Relaxed crystal structures

Y6N5 (C2/m), relaxed in r2SCAN:
{"group": "C2/m", "cell": {"a": 6.032, "b": 10.429, "c": 6.03, "beta": 109.64}, "sites": [["Y", "4i", 0.2391, 0, 0.7615], ["Y", "8j", 0.2416, 0.1738, 0.2466], ["N", "2a", 0, 0, 0], ["N", "4g", 0, 0.3318, 0], ["N", "4h", 0, 0.1668, 0.5]]}

Hf6N5 (C2/m), relaxed in r2SCAN:
{"group": "C2/m", "cell": {"a": 5.546, "b": 9.589, "c": 5.539, "beta": 109.67}, "sites": [["Hf", "4i", 0.2456, 0, 0.7535], ["Hf", "8j", 0.2481, 0.1703, 0.2484], ["N", "2a", 0, 0, 0], ["N", "4g", 0, 0.332, 0], ["N", "4h", 0, 0.1642, 0.5]]}

Y5N (R-3m), relaxed in r2SCAN:
{"group": "R-3m", "cell": {"a": 3.547, "c": 44.888}, "sites": [["Y", "3a", 0, 0, 0], ["Y", "6c", 0, 0, 0.1961], ["Y", "6c", 0, 0, 0.3988], ["N", "3b", 0, 0, 0.5]]}

YHf2N3 (P-3m1), relaxed in r2SCAN:
{"group": "P-3m1", "cell": {"a": 3.274, "c": 16.101}, "sites": [["Y", "2d", "1/3", "2/3", 0.0883], ["Hf", "2c", 0, 0, 0.2601], ["Hf", "2d", "1/3", "2/3", 0.5798], ["N", "1a", 0, 0, 0], ["N", "2d", "1/3", "2/3", 0.8158], ["N", "2d", "1/3", "2/3", 0.3403], ["N", "1b", 0, 0, 0.5]]}
